Relaxed surfaces of MnAl3 (I4/mmm)

Miller indices refer to the conventional cell with roughly a = 3.8 Å, c = 7.9 Å. A slab's termination, or an adsorbate's site, needn't be the most stable one. Unless it was free, the lattice is the bulk crystal's, which may come from another functional.

A (111) slab (60 Al and 20 Mn atoms), relaxed in r2SCAN:
80
Lattice="5.4118 0 0 0 16.6122 0 0 0 27.0714" pbc="T T F"
Al 1.374 14.15 7.147
Al 4.038 14.15 7.147
Al 0 3.531 7.614
Al 2.706 11.816 7.724
Mn 2.706 3.527 7.827
Mn 0 11.936 7.942
Al 1.367 1.319 8.312
Al 4.045 1.319 8.312
Al 1.322 9.648 8.339
Al 4.089 9.648 8.339
Al 2.706 7.364 8.912
Al 0 15.665 8.966
Mn 2.706 15.628 9.097
Mn 0 7.43 9.204
Al 1.331 5.104 9.479
Al 4.081 5.104 9.479
Al 1.364 13.355 9.73
Al 4.048 13.355 9.73
Al 2.706 2.765 10.323
Mn 0 2.763 10.405
Al 0 11.047 10.388
Mn 2.706 11.092 10.492
Al 1.344 0.482 10.94
Al 4.068 0.482 10.94
Al 1.377 8.815 10.975
Al 4.035 8.815 10.975
Al 0 6.489 11.579
Mn 2.706 6.539 11.627
Al 2.706 14.807 11.634
Mn 0 14.82 11.666
Al 1.359 4.237 12.174
Al 4.053 4.237 12.174
Al 1.349 12.529 12.308
Al 4.063 12.529 12.308
Al 0 1.937 12.869
Mn 2.706 1.939 12.888
Al 2.706 10.241 12.946
Mn 0 10.25 12.957
Al 1.341 7.958 13.536
Al 4.071 7.958 13.536
Al 1.355 16.264 13.536
Al 4.056 16.264 13.536
Mn 0 5.666 14.115
Al 2.706 5.675 14.126
Al 0 13.979 14.203
Mn 2.706 13.977 14.184
Al 1.349 3.387 14.763
Al 4.063 3.387 14.763
Al 1.359 11.679 14.897
Al 4.053 11.679 14.897
Mn 0 1.096 15.406
Al 2.706 1.109 15.438
Mn 2.706 9.378 15.445
Al 0 9.427 15.492
Al 1.377 7.101 16.097
Al 4.035 7.101 16.097
Al 1.344 15.434 16.131
Al 4.068 15.434 16.131
Mn 2.706 4.824 16.58
Al 0 4.869 16.683
Mn 0 13.153 16.667
Al 2.706 13.151 16.748
Al 1.364 2.561 17.342
Al 4.048 2.561 17.342
Al 1.331 10.812 17.593
Al 4.08 10.812 17.593
Mn 0 8.486 17.868
Mn 2.706 0.288 17.974
Al 0 0.251 18.106
Al 2.706 8.552 18.16
Al 1.322 6.268 18.733
Al 4.09 6.268 18.733
Al 1.367 14.597 18.76
Al 4.045 14.597 18.76
Mn 0 3.98 19.13
Mn 2.706 12.389 19.244
Al 2.706 4.1 19.348
Al 0 12.385 19.457
Al 1.374 1.766 19.924
Al 4.038 1.766 19.924

A (110) slab (24 Al and 8 Mn atoms), relaxed in r2SCAN:
32
Lattice="5.4118 0 0 0 7.853 0 0 0 25.1035" pbc="T T F"
Al 2.706 3.927 7.075
Mn 0 3.927 7.283
Al 1.347 2.009 8.42
Al 4.065 2.009 8.42
Al 1.347 5.844 8.42
Al 4.065 5.844 8.42
Al 2.706 0 9.602
Mn 0 0 9.855
Al 0 3.927 9.936
Mn 2.706 3.927 10.013
Al 1.369 1.958 11.181
Al 4.043 1.958 11.181
Al 1.369 5.895 11.181
Al 4.043 5.895 11.181
Mn 2.706 0 12.448
Al 0 0 12.524
Al 2.706 3.927 12.58
Mn 0 3.927 12.656
Al 1.337 1.969 13.923
Al 4.075 1.969 13.923
Al 1.337 5.884 13.923
Al 4.075 5.884 13.923
Mn 0 0 15.091
Al 2.706 0 15.168
Mn 2.706 3.927 15.249
Al 0 3.927 15.502
Al 1.359 1.918 16.684
Al 4.053 1.918 16.684
Al 1.359 5.935 16.684
Al 4.053 5.935 16.684
Mn 2.706 0 17.821
Al 0 0 18.029
